Relaxed structures from a DFT study of an O vacancy near the interface of nitrided SiO2 on Si(001)

They can include metastable forms and reference structures, such as a clean host or a free molecule. Learned potentials proposed many of the starting structures, and made any amorphous part.

A reaction's end (H7N9O78Si169), relaxed in HSE06:
263
Lattice="12.1738 0 0 0 12.1738 0 0.1774 0.0424 29.7856" pbc="T T T"
O 0.724 5.729 0.168
O 4.845 9.806 0.18
O 7.188 2.576 0.348
Si 1.592 0.279 0.381
Si 10.684 11.709 0.361
Si 8.738 3.024 0.589
Si 4.008 5.352 0.576
Si 10.748 7.852 0.606
Si 6.337 10.323 0.632
Si 5.758 1.883 0.686
O 1.285 3.371 0.65
Si 8.475 6.962 0.731
Si 3.389 9.236 0.694
Si 0.053 6.317 1.581
Si 9.772 1.24 1.763
Si 1.395 2.188 1.773
Si 10.928 9.852 1.819
Si 4.835 3.638 1.924
Si 8.593 4.944 1.909
Si 3.73 7.267 1.885
Si 7.328 8.606 1.914
Si 2.397 10.898 1.949
Si 6.085 0.004 2.016
Si 11.625 1.831 3.121
Si 10.54 5.427 3.11
Si 1.819 6.743 3.142
Si 8.005 0.596 3.235
Si 6.717 4.306 3.215
Si 9.147 9.264 3.25
Si 3.06 2.955 3.273
Si 5.533 7.896 3.253
Si 0.581 10.285 3.252
Si 4.212 11.616 3.299
Si 0.026 0.012 4.538
Si 7.364 2.46 4.547
Si 11.043 3.64 4.541
Si 2.416 4.874 4.503
Si 9.843 7.317 4.457
Si 6.13 6.091 4.615
Si 1.24 8.498 4.601
Si 4.883 9.745 4.576
Si 3.686 1.224 4.696
Si 8.566 11.009 4.67
Si 9.193 3.073 5.903
Si 0.65 4.273 5.929
Si 4.255 5.482 5.898
Si 8.012 6.716 5.878
Si 11.588 7.913 5.931
Si 3.076 9.127 5.94
Si 6.709 10.371 5.947
Si 1.824 0.612 5.966
Si 5.559 1.85 5.958
Si 10.419 11.603 5.967
Si 6.135 0.018 7.315
Si 9.8 1.263 7.293
Si 1.255 2.465 7.304
Si 4.907 3.684 7.287
Si 8.592 4.906 7.272
Si 12.212 6.1 7.29
Si 3.684 7.3 7.29
Si 7.365 8.53 7.263
Si 11.013 9.75 7.296
Si 2.466 10.953 7.298
Si 7.979 0.63 8.643
Si 6.744 4.316 8.63
Si 5.531 7.918 8.628
Si 9.174 9.153 8.642
Si 4.295 11.583 8.649
Si 11.612 1.87 8.666
Si 3.087 3.072 8.658
Si 10.399 5.518 8.657
Si 1.862 6.711 8.661
Si 0.663 10.339 8.667
Si 0.061 0.017 9.987
Si 3.687 1.238 9.998
Si 7.369 2.474 9.967
Si 11.028 3.71 10.012
Si 2.504 4.909 10.035
Si 6.148 6.13 10.029
Si 9.784 7.343 10.026
Si 1.258 8.522 10.046
Si 4.901 9.743 9.994
Si 8.576 10.976 10.003
Si 5.534 1.865 11.303
Si 9.191 3.107 11.329
Si 6.731 10.36 11.336
Si 10.421 11.579 11.339
Si 1.873 0.614 11.367
Si 0.678 4.3 11.387
Si 4.325 5.557 11.412
Si 7.97 6.735 11.404
Si 11.595 7.946 11.41
Si 3.086 9.141 11.397
Si 6.09 0.025 12.642
Si 9.842 1.273 12.622
Si 1.317 2.457 12.711
Si 4.997 3.694 12.68
Si 8.593 4.892 12.75
Si 7.346 8.575 12.749
Si 12.217 6.113 12.758
Si 3.716 7.379 12.834
Si 10.999 9.794 12.769
Si 2.431 10.956 12.755
Si 7.969 0.681 13.861
Si 11.654 1.833 14.036
Si 3.198 3.071 14.008
Si 4.28 11.577 14.046
Si 6.779 4.277 14.117
Si 10.419 5.447 14.133
Si 1.828 6.761 14.143
Si 9.161 9.206 14.11
Si 5.575 8.011 14.202
Si 0.617 10.38 14.196
Si 2.536 4.864 15.344
Si 8.545 11.162 15.322
Si 3.767 1.251 15.38
Si 7.421 2.385 15.36
Si 9.793 7.32 15.394
Si 12.199 0.08 15.532
Si 11.055 3.589 15.476
Si 6.179 6.085 15.496
Si 1.189 8.553 15.599
Si 4.981 9.915 15.567
Si 5.766 1.312 16.622
Si 10.131 0.045 16.705
Si 1.877 0.951 16.741
Si 9.38 2.447 16.669
Si 0.895 3.898 16.686
Si 4.178 5.851 16.703
Si 7.932 7.017 16.748
Si 6.645 11.264 16.716
Si 3.199 8.922 16.805
Si 11.38 8.143 16.887
H 10.806 9.519 16.912
O 3.712 7.385 17.011
O 7.269 8.539 17.031
O 1.4 2.44 17.271
O 0.747 4.952 17.919
H 5.58 1.883 17.981
O 2.344 12.186 18.006
O 9.052 3.276 18.09
O 4.246 5.186 18.193
N 9.993 11.412 18.272
N 3.025 9.52 18.448
O 0.44 10.513 18.412
N 7.227 10.857 18.384
Si 7.063 9.157 18.533
Si 1.983 10.835 18.831
Si 8.418 6.743 19.048
O 5.586 8.793 19.034
Si 8.507 11.749 19.12
O 8.197 1.171 19.226
Si 11.199 7.543 19.243
Si 11.225 10.647 19.235
O 8.149 8.335 19.43
Si 8.408 2.758 19.491
Si 0.853 5.286 19.493
O 7.179 5.901 19.628
Si 4.088 8.761 19.605
Si 3.825 5.612 19.704
N 9.97 6.277 19.674
O 0.44 6.852 19.693
O 6.931 3.337 19.864
O 3.745 7.211 19.914
O 2.347 5.027 20.043
N 10.963 9.091 20.064
O 11.897 4.394 20.226
O 2.024 11.081 20.425
O 11.402 11.776 20.408
Si 6.551 4.752 20.561
O 4.95 4.935 20.651
Si 10.391 4.851 20.663
O 8.812 11.367 20.673
N 9.422 3.356 20.772
O 4.046 9.597 20.994
Si 10.175 11.824 21.467
Si 2.949 10.586 21.656
Si 10.715 9.103 21.799
O 7.284 4.945 21.994
O 10.081 1.069 22.177
O 10.538 5.32 22.227
O 9.411 8.268 22.252
O 3.583 11.916 22.305
Si 9.469 2.565 22.374
O 10.489 10.589 22.436
H 0.891 1.074 22.591
O 12.018 8.545 22.579
O 2.155 9.755 22.779
O 5.922 0.589 23.076
O 8.024 2.264 23.144
H 0.919 1.078 23.334
Si 10.852 4.222 23.404
O 5.355 5.57 23.446
Si 6.959 5.649 23.41
O 7.409 7.202 23.511
Si 4.401 0.296 23.566
O 0.298 4.115 23.608
Si 0.936 9.132 23.617
Si 8.714 8.157 23.718
Si 7.059 1.271 24.019
O 2.792 5.168 23.978
O 3.871 1.709 24.186
O 8.368 9.625 24.34
O 7.918 0.064 24.616
O 7.634 4.793 24.611
Si 4.271 5.405 24.606
H 9.629 7.479 24.632
O 1.392 7.898 24.553
O 0.373 10.271 24.603
Si 1.459 4.525 24.661
O 4.293 11.343 24.729
O 10.241 4.733 24.812
O 10.273 11.409 25.114
O 6.203 1.985 25.245
Si 8.716 10.97 25.186
Si 4.63 2.442 25.445
O 4.608 4.061 25.444
O 4.442 6.749 25.499
O 1.854 3.253 25.566
Si 8.866 4.552 25.64
O 0.94 5.6 25.725
Si 11.646 10.89 25.773
Si 0.851 7.178 25.897
O 5.382 9.322 25.931
Si 4.384 10.597 26.145
O 11.468 7.428 26.21
O 8.9 3.075 26.304
Si 5.242 7.784 26.464
O 0.313 12.039 26.525
O 2.992 9.927 26.668
O 8.352 10.743 26.741
O 8.765 5.622 26.825
O 6.712 7.241 26.793
N 3.773 2.041 26.915
O 11.246 9.846 26.931
Si 2.275 2.914 27.089
O 1.701 7.688 27.165
O 9.184 8.161 27.241
Si 10.783 8.366 27.323
O 4.805 11.711 27.264
O 10.767 1.502 27.483
Si 8.141 6.951 27.474
Si 9.341 2.233 27.627
O 1.138 2.001 27.744
Si 2.852 8.664 27.691
Si 12.208 0.846 27.784
O 4.279 7.883 27.764
N 8.204 1.005 27.925
H 7.238 1.296 27.864
Si 4.188 0.824 28.058
O 2.305 4.231 28.059
Si 8.428 11.508 28.163
O 11.305 8.036 28.801
O 9.5 3.287 28.863
O 9.853 11.305 28.928
O 2.924 0.415 28.987
O 5.33 1.443 29.026
O 7.949 6.738 29.05
O 7.291 10.797 29.06
H 5.097 5.599 29.207
O 2.548 9.131 29.197
N 0.183 0.115 29.367
Si 2.069 4.67 29.621

A reaction's end (H7N9O78Si169), relaxed in HSE06:
263
Lattice="12.1738 0 0 0 12.1738 0 0.1774 0.0424 29.7856" pbc="T T T"
O 0.757 5.745 0.152
O 4.885 9.812 0.199
Si 10.718 11.716 0.333
Si 1.629 0.303 0.378
O 7.219 2.61 0.354
Si 8.774 3.041 0.596
Si 4.032 5.369 0.589
Si 10.785 7.879 0.625
Si 6.383 10.335 0.629
Si 5.785 1.926 0.683
O 1.287 3.396 0.68
Si 8.534 6.949 0.739
Si 3.451 9.261 0.797
Si 0.093 6.331 1.572
Si 9.801 1.241 1.748
Si 1.416 2.197 1.784
Si 10.96 9.877 1.826
Si 4.864 3.66 1.94
Si 8.633 4.947 1.934
Si 3.777 7.267 1.928
Si 7.365 8.603 1.899
Si 6.114 0.028 1.997
Si 2.441 10.948 1.983
Si 11.645 1.829 3.123
Si 10.585 5.436 3.114
Si 1.847 6.745 3.15
Si 8.031 0.604 3.224
Si 6.749 4.316 3.228
Si 9.174 9.271 3.245
Si 3.087 2.963 3.279
Si 5.586 7.901 3.269
Si 0.613 10.304 3.259
Si 4.259 11.647 3.314
Si 0.044 0.018 4.547
Si 7.389 2.462 4.548
Si 11.068 3.641 4.541
Si 2.436 4.876 4.509
Si 9.87 7.323 4.455
Si 6.164 6.095 4.631
Si 1.261 8.505 4.599
Si 4.913 9.755 4.574
Si 3.715 1.242 4.711
Si 8.581 11.013 4.663
Si 9.216 3.075 5.902
Si 0.671 4.27 5.932
Si 4.277 5.484 5.898
Si 8.044 6.719 5.884
Si 11.61 7.918 5.929
Si 3.099 9.131 5.932
Si 6.73 10.374 5.949
Si 1.846 0.615 5.966
Si 5.586 1.858 5.967
Si 10.432 11.604 5.965
Si 6.149 0.018 7.316
Si 9.811 1.261 7.291
Si 1.27 2.462 7.306
Si 4.924 3.688 7.289
Si 8.61 4.904 7.273
Si 0.051 6.099 7.285
Si 3.698 7.3 7.284
Si 7.382 8.53 7.263
Si 11.024 9.75 7.294
Si 2.482 10.951 7.292
Si 7.991 0.627 8.643
Si 6.758 4.315 8.63
Si 5.543 7.912 8.621
Si 9.187 9.149 8.641
Si 4.307 11.577 8.645
Si 11.623 1.864 8.661
Si 3.1 3.068 8.654
Si 10.415 5.514 8.655
Si 1.874 6.708 8.652
Si 0.676 10.335 8.659
Si 3.691 1.229 9.99
Si 7.373 2.469 9.963
Si 11.034 3.703 10.006
Si 2.509 4.903 10.026
Si 6.153 6.124 10.025
Si 9.79 7.335 10.021
Si 1.264 8.514 10.036
Si 4.904 9.732 9.987
Si 8.581 10.968 10
Si 0.067 12.183 9.979
Si 5.533 1.857 11.294
Si 9.195 3.098 11.32
Si 6.732 10.344 11.327
Si 10.427 11.567 11.33
Si 1.876 0.603 11.359
Si 0.684 4.29 11.378
Si 4.325 5.547 11.404
Si 7.974 6.725 11.396
Si 11.602 7.936 11.402
Si 3.088 9.127 11.39
Si 9.842 1.26 12.608
Si 6.079 12.182 12.622
Si 1.317 2.445 12.701
Si 4.987 3.681 12.671
Si 8.588 4.879 12.739
Si 12.217 6.1 12.747
Si 7.341 8.557 12.743
Si 2.422 10.94 12.743
Si 3.71 7.363 12.828
Si 10.996 9.78 12.758
Si 7.96 0.656 13.829
Si 11.654 1.816 14.02
Si 3.189 3.058 14.006
Si 4.268 11.562 14.029
Si 6.768 4.263 14.101
Si 10.416 5.431 14.115
Si 1.821 6.743 14.14
Si 9.159 9.186 14.095
Si 5.569 7.984 14.194
Si 0.609 10.362 14.189
Si 7.402 2.357 15.318
Si 2.523 4.848 15.349
Si 8.527 11.139 15.293
Si 3.75 1.23 15.369
Si 9.783 7.297 15.378
Si 12.186 0.062 15.519
Si 11.052 3.574 15.454
Si 6.165 6.056 15.497
Si 4.959 9.89 15.542
Si 1.165 8.531 15.594
Si 5.755 1.286 16.593
Si 9.363 2.425 16.608
Si 10.108 0.025 16.672
Si 1.859 0.931 16.736
Si 0.878 3.879 16.687
Si 4.161 5.834 16.712
Si 7.925 6.99 16.733
Si 6.62 11.234 16.678
Si 3.178 8.904 16.787
Si 11.357 8.101 16.89
H 10.768 9.47 16.927
O 3.701 7.373 16.999
O 7.242 8.504 17.012
O 1.386 2.421 17.266
O 0.719 4.92 17.93
H 5.575 1.857 17.953
O 9.004 3.268 18.014
O 2.315 12.168 18.008
O 4.207 5.189 18.212
N 9.95 11.394 18.236
N 7.186 10.827 18.344
N 2.993 9.503 18.425
O 0.389 10.508 18.363
Si 7.033 9.128 18.51
Si 1.932 10.804 18.802
Si 8.394 6.723 19.039
O 5.557 8.765 19.017
Si 8.457 11.728 19.07
O 8.126 1.151 19.155
Si 11.183 10.635 19.204
Si 11.159 7.499 19.254
Si 8.325 2.746 19.388
O 8.13 8.321 19.408
Si 0.809 5.242 19.508
O 7.105 5.921 19.571
Si 4.06 8.764 19.593
Si 3.781 5.617 19.723
N 9.923 6.23 19.71
O 0.391 6.805 19.717
O 6.857 3.354 19.758
O 3.698 7.221 19.929
N 10.949 9.074 20.043
O 2.308 5.012 20.059
O 11.845 4.334 20.219
O 1.915 10.999 20.403
O 11.333 11.775 20.375
Si 6.513 4.757 20.505
O 8.747 11.338 20.622
N 9.314 3.296 20.704
Si 10.335 4.763 20.678
O 4.919 4.948 20.668
O 4.033 9.655 20.951
Si 10.098 11.81 21.427
Si 2.854 10.536 21.632
Si 10.701 9.103 21.771
O 7.337 4.928 21.898
O 9.916 1.051 22.134
Si 9.035 2.418 22.212
O 9.401 8.258 22.208
O 10.493 5.147 22.256
O 10.445 10.588 22.4
O 3.293 11.905 22.356
O 11.969 8.532 22.598
O 7.533 1.967 22.692
O 2.151 9.59 22.72
O 5.696 0.218 23.129
H 11.482 2.944 23.238
H 9.444 3.203 23.345
Si 7.115 5.59 23.357
Si 11.23 4.367 23.49
O 5.523 5.564 23.458
Si 4.156 0.225 23.609
O 7.557 7.128 23.56
Si 0.906 9.122 23.612
O 0.553 4.936 23.667
Si 8.811 8.144 23.717
Si 6.863 1.051 23.865
O 3.024 5.314 24.013
O 3.804 1.73 24.134
O 8.411 9.59 24.352
O 7.813 4.658 24.477
O 0.395 10.37 24.492
O 7.926 12.196 24.472
H 9.812 7.53 24.587
O 1.32 7.959 24.647
Si 4.488 5.436 24.65
Si 1.7 4.809 24.768
O 3.968 11.356 24.828
O 10.416 4.69 24.86
O 6.152 1.856 25.119
Si 8.73 10.975 25.143
O 10.278 11.442 25.085
Si 4.627 2.422 25.38
O 4.746 4.039 25.43
O 1.895 3.386 25.519
Si 8.984 4.533 25.593
O 4.633 6.759 25.553
Si 11.66 10.901 25.705
O 1.386 5.756 26.017
Si 0.892 7.261 26.037
O 5.314 9.399 25.975
Si 4.318 10.668 26.228
O 8.963 3.09 26.318
O 11.481 7.259 26.322
Si 5.257 7.867 26.545
O 0.313 12.012 26.52
O 8.724 5.672 26.691
O 8.353 10.796 26.702
O 11.282 9.763 26.774
N 3.772 2.059 26.859
O 2.968 10.07 26.882
Si 2.287 2.947 27.039
O 6.724 7.394 26.953
O 9.209 8.175 27.24
O 1.578 7.948 27.305
Si 10.807 8.339 27.318
O 4.872 11.796 27.268
O 10.786 1.492 27.496
Si 8.177 6.961 27.475
O 1.139 2.015 27.643
Si 9.376 2.246 27.64
Si 12.233 0.843 27.759
O 4.215 7.919 27.787
Si 2.829 8.768 27.829
N 8.232 1.025 27.948
H 7.265 1.317 27.904
Si 4.213 0.899 28.046
O 2.354 4.194 28.091
Si 8.461 11.523 28.144
O 11.306 8.136 28.825
O 9.54 3.305 28.872
O 9.902 11.3 28.884
O 2.955 0.482 28.982
O 5.342 1.546 29.01
O 8.088 6.643 29.043
O 7.337 10.797 29.052
H 5.12 5.619 29.219
N 0.227 0.131 29.353
O 2.558 9.149 29.355
Si 2.096 4.671 29.633

A reaction's end (H5N9O78Si169), relaxed in HSE06:
261
Lattice="12.1738 0 0 0 12.1738 0 0.1774 0.0424 29.7856" pbc="T T T"
O 0.728 5.728 0.163
O 4.849 9.804 0.175
O 7.192 2.574 0.344
Si 1.596 0.277 0.377
Si 10.688 11.708 0.357
Si 8.741 3.023 0.585
O 1.289 3.371 0.647
Si 4.012 5.35 0.573
Si 10.751 7.851 0.601
Si 6.341 10.322 0.628
Si 5.762 1.881 0.682
Si 8.478 6.961 0.726
Si 3.393 9.234 0.69
Si 0.056 6.316 1.576
Si 9.776 1.238 1.758
Si 1.399 2.187 1.769
Si 10.931 9.851 1.815
Si 4.838 3.635 1.919
Si 8.596 4.943 1.905
Si 3.734 7.266 1.882
Si 7.332 8.604 1.91
Si 2.401 10.896 1.945
Si 6.089 0.003 2.013
Si 11.628 1.83 3.117
Si 10.544 5.427 3.105
Si 1.822 6.742 3.137
Si 8.009 0.595 3.231
Si 6.72 4.305 3.211
Si 5.537 7.895 3.249
Si 9.15 9.263 3.246
Si 0.585 10.284 3.248
Si 3.064 2.954 3.269
Si 4.216 11.614 3.295
Si 0.03 0.011 4.535
Si 7.368 2.459 4.543
Si 11.046 3.639 4.537
Si 2.42 4.873 4.499
Si 9.846 7.316 4.453
Si 6.134 6.09 4.611
Si 1.243 8.496 4.597
Si 4.887 9.744 4.572
Si 3.689 1.223 4.692
Si 8.57 11.008 4.666
Si 9.196 3.072 5.899
Si 0.653 4.272 5.925
Si 4.258 5.481 5.894
Si 8.015 6.715 5.874
Si 11.591 7.912 5.926
Si 3.079 9.127 5.936
Si 6.712 10.37 5.943
Si 1.827 0.611 5.962
Si 5.562 1.849 5.954
Si 10.422 11.602 5.963
Si 6.138 0.018 7.311
Si 9.803 1.262 7.289
Si 1.259 2.464 7.3
Si 4.91 3.683 7.282
Si 8.595 4.905 7.268
Si 12.215 6.1 7.286
Si 3.687 7.299 7.286
Si 7.368 8.529 7.259
Si 11.016 9.749 7.292
Si 2.47 10.953 7.294
Si 7.982 0.63 8.639
Si 6.747 4.315 8.626
Si 5.534 7.917 8.623
Si 9.177 9.152 8.638
Si 4.299 11.582 8.645
Si 11.615 1.869 8.661
Si 3.09 3.072 8.654
Si 10.402 5.517 8.653
Si 1.865 6.711 8.657
Si 0.666 10.338 8.663
Si 0.064 0.016 9.983
Si 3.69 1.237 9.993
Si 7.372 2.474 9.963
Si 11.031 3.71 10.008
Si 2.508 4.909 10.031
Si 6.152 6.13 10.024
Si 9.787 7.342 10.021
Si 1.262 8.521 10.041
Si 4.904 9.742 9.99
Si 8.579 10.975 9.998
Si 5.537 1.865 11.299
Si 9.195 3.107 11.325
Si 6.734 10.36 11.332
Si 10.424 11.578 11.335
Si 1.877 0.613 11.363
Si 0.682 4.3 11.383
Si 4.329 5.557 11.408
Si 7.973 6.735 11.4
Si 11.599 7.946 11.406
Si 3.089 9.14 11.393
Si 6.094 0.025 12.638
Si 9.846 1.273 12.618
Si 1.32 2.456 12.707
Si 5.001 3.693 12.676
Si 8.597 4.892 12.745
Si 7.35 8.574 12.745
Si 12.221 6.113 12.754
Si 3.72 7.379 12.83
Si 11.002 9.793 12.764
Si 2.435 10.956 12.751
Si 7.972 0.68 13.857
Si 11.657 1.832 14.031
Si 3.202 3.07 14.003
Si 4.284 11.576 14.042
Si 6.783 4.277 14.113
Si 10.423 5.447 14.128
Si 1.832 6.76 14.139
Si 9.165 9.206 14.105
Si 5.579 8.01 14.198
Si 0.621 10.379 14.191
Si 2.541 4.864 15.341
Si 8.549 11.161 15.318
Si 3.771 1.25 15.375
Si 7.425 2.384 15.356
Si 9.796 7.319 15.389
Si 12.203 0.079 15.527
Si 11.06 3.589 15.471
Si 6.183 6.085 15.492
Si 1.193 8.553 15.594
Si 4.986 9.914 15.563
Si 5.77 1.312 16.618
Si 10.135 0.044 16.7
Si 1.881 0.95 16.736
Si 9.385 2.447 16.664
Si 0.899 3.897 16.681
Si 4.183 5.851 16.699
Si 7.936 7.017 16.745
Si 6.65 11.264 16.713
Si 3.203 8.922 16.801
Si 11.383 8.142 16.881
H 10.808 9.518 16.906
O 3.716 7.385 17.006
O 7.273 8.539 17.028
O 1.404 2.439 17.266
O 0.752 4.951 17.914
H 5.583 1.883 17.977
O 2.347 12.185 18.001
O 9.058 3.277 18.085
O 4.252 5.189 18.191
N 9.998 11.412 18.267
N 3.03 9.52 18.444
O 0.443 10.51 18.403
N 7.233 10.857 18.381
Si 7.069 9.157 18.53
Si 1.986 10.833 18.824
Si 8.424 6.743 19.044
O 5.592 8.795 19.032
Si 8.513 11.75 19.116
O 8.201 1.171 19.218
Si 11.204 7.542 19.238
Si 11.23 10.646 19.229
O 8.155 8.336 19.426
Si 8.413 2.758 19.485
Si 0.859 5.286 19.489
O 7.184 5.903 19.626
Si 4.093 8.765 19.603
Si 3.83 5.614 19.701
N 9.975 6.276 19.671
O 0.445 6.851 19.687
O 6.936 3.339 19.858
O 3.751 7.214 19.913
O 2.352 5.029 20.039
N 10.967 9.09 20.059
O 11.903 4.394 20.222
O 2.022 11.078 20.419
O 11.41 11.774 20.401
Si 6.556 4.753 20.557
O 4.955 4.936 20.648
Si 10.397 4.849 20.66
O 8.82 11.375 20.671
N 9.428 3.353 20.767
O 4.051 9.605 20.989
Si 10.186 11.825 21.463
Si 2.946 10.587 21.65
Si 10.718 9.102 21.793
O 7.29 4.941 21.99
O 10.103 1.069 22.178
O 10.545 5.316 22.224
O 9.412 8.269 22.245
O 3.563 11.923 22.307
Si 9.476 2.561 22.369
O 10.496 10.588 22.43
O 12.018 8.54 22.576
O 2.155 9.75 22.77
O 5.916 0.584 23.068
O 8.027 2.252 23.13
Si 10.857 4.217 23.4
O 5.361 5.567 23.442
Si 6.965 5.645 23.406
O 7.416 7.198 23.509
Si 4.395 0.296 23.562
O 0.303 4.101 23.603
Si 0.937 9.131 23.612
Si 8.72 8.153 23.713
Si 7.058 1.264 24.008
O 2.797 5.163 23.972
O 3.87 1.709 24.183
O 8.374 9.62 24.338
O 7.916 0.056 24.606
O 7.641 4.788 24.605
Si 4.276 5.402 24.601
H 9.639 7.475 24.623
O 1.393 7.9 24.551
O 0.375 10.276 24.592
Si 1.464 4.519 24.654
O 4.29 11.341 24.724
O 10.248 4.731 24.808
O 10.275 11.411 25.109
O 6.205 1.981 25.234
Si 8.719 10.968 25.181
Si 4.633 2.44 25.44
O 4.614 4.059 25.44
O 4.445 6.746 25.493
O 1.861 3.251 25.563
Si 8.872 4.549 25.636
O 0.942 5.597 25.714
Si 11.649 10.891 25.766
Si 0.854 7.175 25.892
O 5.384 9.32 25.924
Si 4.385 10.594 26.14
O 11.471 7.422 26.208
O 8.906 3.073 26.3
Si 5.245 7.782 26.458
O 0.316 12.037 26.521
O 2.994 9.923 26.664
O 8.354 10.743 26.736
O 8.769 5.621 26.819
O 6.715 7.24 26.786
N 3.779 2.039 26.912
O 11.25 9.843 26.921
Si 2.28 2.912 27.086
O 1.706 7.681 27.161
O 9.187 8.16 27.236
Si 10.787 8.365 27.317
O 4.807 11.707 27.258
O 10.772 1.501 27.481
Si 8.145 6.949 27.468
Si 9.346 2.232 27.623
O 1.143 1.998 27.741
Si 2.856 8.659 27.687
Si 12.213 0.844 27.78
O 4.283 7.88 27.759
N 8.209 1.004 27.921
H 7.243 1.294 27.859
Si 4.192 0.821 28.054
O 2.309 4.229 28.055
Si 8.433 11.507 28.159
O 11.308 8.039 28.797
O 9.504 3.286 28.86
O 9.858 11.303 28.923
O 2.928 0.412 28.983
O 5.335 1.438 29.023
O 7.952 6.737 29.045
O 7.295 10.796 29.057
H 5.101 5.598 29.204
O 2.552 9.126 29.193
N 0.188 0.113 29.364
Si 2.073 4.669 29.617
